Relaxed crystal structures

CoVWN4 (Ima2), relaxed in r2SCAN:
{"group": "Ima2", "cell": {"a": 5.616, "b": 5.6, "c": 18.978}, "sites": [["Co", "4a", 0, 0, 0], ["Co", "4a", 0, 0, 0.4469], ["V", "4a", 0, 0, 0.1994], ["V", "4a", 0, 0, 0.7314], ["W", "4b", 0.25, 0.2095, 0.5912], ["W", "4b", 0.25, 0.7374, 0.8508], ["N", "4a", 0, 0, 0.1059], ["N", "4a", 0, 0, 0.345], ["N", "4a", 0, 0, 0.6111], ["N", "4a", 0, 0, 0.823], ["N", "4b", 0.25, 0.2003, 0.4927], ["N", "4b", 0.25, 0.2455, 0.213], ["N", "4b", 0.25, 0.6945, 0.449], ["N", "4b", 0.25, 0.7414, 0.7274]]}

CoVWN4 (Pmma), relaxed in r2SCAN:
{"group": "Pmma", "cell": {"a": 9.661, "b": 2.887, "c": 4.879}, "sites": [["Co", "2a", 0, 0, 0], ["V", "2e", 0.25, 0, 0.6622], ["W", "2f", 0.25, 0.5, 0.1761], ["N", "4i", 0.1243, 0, 0.3211], ["N", "4j", 0.1237, 0.5, 0.8457]]}

CoVWN4 (P2/m), relaxed in r2SCAN:
{"group": "P2/m", "cell": {"a": 5.083, "b": 2.97, "c": 5.212, "beta": 112.08}, "sites": [["Co", "1a", 0, 0, 0], ["V", "1g", 0.5, 0, 0.5], ["W", "1f", 0, 0.5, 0.5], ["N", "2m", 0.747, 0, 0.2818], ["N", "2n", 0.2406, 0.5, 0.268]]}

CoVWN4 (I-4), relaxed in r2SCAN:
{"group": "I-4", "cell": {"a": 4.556, "c": 8.77}, "sites": [["W", "2a", 0, 0, 0], ["Co", "2b", 0, 0, 0.5], ["V", "2c", 0, 0.5, 0.25], ["N", "8g", 0.2118, 0.2698, 0.1183]]}

CoVWN4 (C2221), relaxed in r2SCAN:
{"group": "C222_1", "cell": {"a": 8.417, "b": 8.485, "c": 8.429}, "sites": [["Co", "4a", 0.2467, 0, 0], ["Co", "4b", 0, 0.2543, 0.25], ["V", "8c", 0.1519, 0.3881, 0.8884], ["W", "8c", 0.1195, 0.157, 0.6324], ["N", "8c", 0.1164, 0.1324, 0.8681], ["N", "8c", 0.1226, 0.3717, 0.6351], ["N", "8c", 0.1334, 0.3858, 0.1155], ["N", "8c", 0.1366, 0.1239, 0.3846]]}

CoVWN4 (P4122), relaxed in r2SCAN:
{"group": "P4_122", "cell": {"a": 5.906, "c": 8.228}, "sites": [["W", "4a", 0, 0.2945, 0], ["Co", "4b", 0.5, 0.237, 0], ["V", "4c", 0.2462, 0.2462, 0.375], ["N", "8d", 0.9926, 0.2417, 0.2427], ["N", "8d", 0.5081, 0.257, 0.2487]]}

CoVMoN4 (P4122), relaxed in r2SCAN:
{"group": "P4_122", "cell": {"a": 5.772, "c": 8.273}, "sites": [["Mo", "4a", 0, 0.2228, 0], ["Co", "4b", 0.5, 0.2487, 0], ["V", "4c", 0.2721, 0.2721, 0.375], ["N", "8d", 1.0065, 0.2634, 0.2549], ["N", "8d", 0.5163, 0.2601, 0.2353]]}

CoVWN4 (P1), relaxed in r2SCAN:
{"group": "P1", "cell": {"a": 4.937, "b": 4.937, "c": 50.991, "alpha": 88.74, "beta": 89.09, "gamma": 60}, "sites": [["Co", "1a", 0, 0, 0], ["Co", "1a", 0.0017, 0.5064, 0.0091], ["Co", "1a", 0.3228, 0.8224, 0.0463], ["Co", "1a", 0.3301, 0.3242, 0.047], ["Co", "1a", 0.4705, 0.983, 0.0843], ["Co", "1a", 0.4889, 0.0006, 0.0091], ["Co", "1a", 0.5076, 0.4877, 0.0091], ["Co", "1a", 0.5187, 0.46, 0.0843], ["Co", "1a", 0.8282, 0.8337, 0.0463], ["Co", "1a", 0.8395, 0.317, 0.0463], ["Co", "1a", 0.9936, 0.5081, 0.0843], ["V", "1a", 0.0035, 0.3422, 0.9533], ["V", "1a", 0.0066, 0.3526, 0.9017], ["V", "1a", 0.3199, 0.2952, 0.1978], ["V", "1a", 0.3235, 0.3056, 0.144], ["V", "1a", 0.3361, 0.6757, 0.9533], ["V", "1a", 0.3401, 0.6856, 0.9017], ["V", "1a", 0.6532, 0.6286, 0.1978], ["V", "1a", 0.6568, 0.6389, 0.144], ["V", "1a", 0.6696, 0.0096, 0.9533], ["V", "1a", 0.6731, 0.0191, 0.9017], ["V", "1a", 0.9901, 0.9721, 0.1449], ["W", "1a", 0.0103, 0.3629, 0.8473], ["W", "1a", 0.0164, 0.3812, 0.7534], ["W", "1a", 0.0204, 0.3922, 0.696], ["W", "1a", 0.3436, 0.6963, 0.8473], ["W", "1a", 0.3497, 0.7145, 0.7534], ["W", "1a", 0.3537, 0.7257, 0.696], ["W", "1a", 0.677, 0.0296, 0.8473], ["W", "1a", 0.6831, 0.0479, 0.7534], ["W", "1a", 0.6869, 0.059, 0.6959], ["W", "1a", 0.9865, 0.9618, 0.1982], ["W", "1a", 0.9935, 0.9817, 0.0948], ["N", "1a", 0.0016, 0.6736, 0.9752], ["N", "1a", 0.0051, 0.6818, 0.9264], ["N", "1a", 0.0084, 0.6907, 0.876], ["N", "1a", 0.0118, 0.7005, 0.8251], ["N", "1a", 0.0149, 0.0436, 0.7756], ["N", "1a", 0.0183, 0.0534, 0.7247], ["N", "1a", 0.0219, 0.0632, 0.6739], ["N", "1a", 0.2686, 0.1589, 0.616], ["N", "1a", 0.2934, 0.1909, 0.45], ["N", "1a", 0.3176, 0.9776, 0.121], ["N", "1a", 0.3224, 0.9672, 0.1696], ["N", "1a", 0.3255, 0.9582, 0.2174], ["N", "1a", 0.3329, 0.005, 0.9752], ["N", "1a", 0.3373, 0.0145, 0.9264], ["N", "1a", 0.3417, 0.0241, 0.876], ["N", "1a", 0.3451, 0.0339, 0.8251], ["N", "1a", 0.3483, 0.3769, 0.7756], ["N", "1a", 0.3517, 0.3867, 0.7248], ["N", "1a", 0.3553, 0.3966, 0.6739], ["N", "1a", 0.4011, 0.9071, 0.6126], ["N", "1a", 0.4024, 0.9602, 0.4411], ["N", "1a", 0.4102, 0.989, 0.3378], ["N", "1a", 0.498, 0.3997, 0.5542], ["N", "1a", 0.528, 0.116, 0.3312], ["N", "1a", 0.6456, 0.2982, 0.2174], ["N", "1a", 0.6544, 0.3013, 0.1696], ["N", "1a", 0.665, 0.3025, 0.121], ["N", "1a", 0.6702, 0.3362, 0.9752], ["N", "1a", 0.6723, 0.3468, 0.9264], ["N", "1a", 0.675, 0.3574, 0.876], ["N", "1a", 0.6784, 0.3673, 0.8251], ["N", "1a", 0.6816, 0.7102, 0.7756], ["N", "1a", 0.685, 0.7201, 0.7247], ["N", "1a", 0.6887, 0.7298, 0.6739], ["N", "1a", 0.7315, 0.3051, 0.3929], ["N", "1a", 0.7327, 0.27, 0.5625], ["N", "1a", 0.8422, 0.7311, 0.5064], ["N", "1a", 0.8485, 0.4693, 0.2814], ["N", "1a", 0.8532, 0.4268, 0.3859], ["N", "1a", 0.9586, 0.8501, 0.4975], ["N", "1a", 0.9609, 0.2227, 0.2762], ["N", "1a", 0.9856, 0.6183, 0.2174], ["N", "1a", 0.9882, 0.6334, 0.1696], ["N", "1a", 0.9926, 0.65, 0.121]]}

CoVWN4 (P-4m2), relaxed in r2SCAN:
{"group": "P-4m2", "cell": {"a": 5.927, "c": 8.45}, "sites": [["Co", "1d", 0, 0, 0.5], ["Co", "1b", 0.5, 0.5, 0], ["Co", "2g", 0, 0.5, 0.247], ["V", "4j", 0.2316, 0, 0.1157], ["W", "4k", 0.2493, 0.5, 0.647], ["N", "4j", 0.2321, 0, 0.8834], ["N", "4j", 0.2673, 0, 0.3676], ["N", "4k", 0.27, 0.5, 0.3814], ["N", "4k", 0.2356, 0.5, 0.8689]]}

CoVWN4 (P3m1), relaxed in r2SCAN:
{"group": "P3m1", "cell": {"a": 2.849, "c": 111.759}, "sites": [["W", "1a", 0, 0, 0.0118], ["W", "1a", 0, 0, 0.0607], ["W", "1a", 0, 0, 0.1093], ["W", "1a", 0, 0, 0.1578], ["W", "1a", 0, 0, 0.2064], ["W", "1a", 0, 0, 0.255], ["W", "1a", 0, 0, 0.3036], ["W", "1a", 0, 0, 0.3522], ["W", "1a", 0, 0, 0.4007], ["W", "1a", 0, 0, 0.4493], ["W", "1a", 0, 0, 0.4979], ["Co", "1a", 0, 0, 0.0363], ["Co", "1a", 0, 0, 0.0849], ["Co", "1a", 0, 0, 0.1335], ["Co", "1a", 0, 0, 0.1821], ["Co", "1a", 0, 0, 0.2307], ["Co", "1a", 0, 0, 0.2793], ["Co", "1a", 0, 0, 0.3279], ["Co", "1a", 0, 0, 0.3765], ["Co", "1a", 0, 0, 0.425], ["Co", "1a", 0, 0, 0.4736], ["Co", "1a", 0, 0, 0.5222], ["V", "1a", 0, 0, 0.5447], ["V", "1a", 0, 0, 0.5682], ["V", "1a", 0, 0, 0.5916], ["V", "1a", 0, 0, 0.6149], ["V", "1a", 0, 0, 0.6382], ["V", "1a", 0, 0, 0.6616], ["V", "1a", 0, 0, 0.6849], ["V", "1a", 0, 0, 0.7082], ["V", "1a", 0, 0, 0.7316], ["V", "1a", 0, 0, 0.755], ["V", "1a", 0, 0, 0.7787], ["N", "1b", "1/3", "2/3", 0.0018], ["N", "1b", "1/3", "2/3", 0.024], ["N", "1c", "2/3", "1/3", 0.0492], ["N", "1c", "2/3", "1/3", 0.0723], ["N", "1b", "1/3", "2/3", 0.0977], ["N", "1b", "1/3", "2/3", 0.1209], ["N", "1c", "2/3", "1/3", 0.1462], ["N", "1c", "2/3", "1/3", 0.1694], ["N", "1b", "1/3", "2/3", 0.1948], ["N", "1b", "1/3", "2/3", 0.218], ["N", "1c", "2/3", "1/3", 0.2434], ["N", "1c", "2/3", "1/3", 0.2666], ["N", "1b", "1/3", "2/3", 0.292], ["N", "1b", "1/3", "2/3", 0.3152], ["N", "1c", "2/3", "1/3", 0.3406], ["N", "1c", "2/3", "1/3", 0.3638], ["N", "1b", "1/3", "2/3", 0.3891], ["N", "1b", "1/3", "2/3", 0.4123], ["N", "1c", "2/3", "1/3", 0.4377], ["N", "1c", "2/3", "1/3", 0.4609], ["N", "1b", "1/3", "2/3", 0.4863], ["N", "1b", "1/3", "2/3", 0.5095], ["N", "1c", "2/3", "1/3", 0.5343], ["N", "1c", "2/3", "1/3", 0.5568], ["N", "1c", "2/3", "1/3", 0.58], ["N", "1c", "2/3", "1/3", 0.6033], ["N", "1c", "2/3", "1/3", 0.6266], ["N", "1c", "2/3", "1/3", 0.6499], ["N", "1c", "2/3", "1/3", 0.6732], ["N", "1c", "2/3", "1/3", 0.6965], ["N", "1c", "2/3", "1/3", 0.7199], ["N", "1c", "2/3", "1/3", 0.7431], ["N", "1c", "2/3", "1/3", 0.7658], ["N", "1b", "1/3", "2/3", 0.786], ["N", "1c", "2/3", "1/3", 0.813], ["N", "1c", "2/3", "1/3", 0.8227], ["N", "1a", 0, 0, 0.8513], ["N", "1a", 0, 0, 0.861], ["N", "1b", "1/3", "2/3", 0.8895], ["N", "1b", "1/3", "2/3", 0.8993], ["N", "1a", 0, 0, 0.9278], ["N", "1a", 0, 0, 0.9376], ["N", "1c", "2/3", "1/3", 0.9661], ["N", "1c", "2/3", "1/3", 0.9759]]}

CoVWN4 (Imm2), relaxed in r2SCAN:
{"group": "Imm2", "cell": {"a": 5.956, "b": 5.947, "c": 8.47}, "sites": [["Co", "2a", 0, 0, 0], ["Co", "2b", 0, 0.5, 0.2459], ["V", "4c", 0.2185, 0, 0.3937], ["W", "4d", 0, 0.2675, 0.6505], ["N", "4c", 0.2327, 0, 0.6116], ["N", "4c", 0.2664, 0, 0.1245], ["N", "4d", 0, 0.2252, 0.3718], ["N", "4d", 0, 0.2641, 0.8682]]}

CoVWN4 (P3m1), relaxed in r2SCAN:
{"group": "P3m1", "cell": {"a": 2.865, "c": 8.775}, "sites": [["Co", "1a", 0, 0, 0], ["V", "1a", 0, 0, 0.2771], ["W", "1a", 0, 0, 0.5923], ["N", "1b", "1/3", "2/3", 0.4428], ["N", "1b", "1/3", "2/3", 0.7376], ["N", "1b", "1/3", "2/3", 0.8969], ["N", "1c", "2/3", "1/3", 0.1472]]}
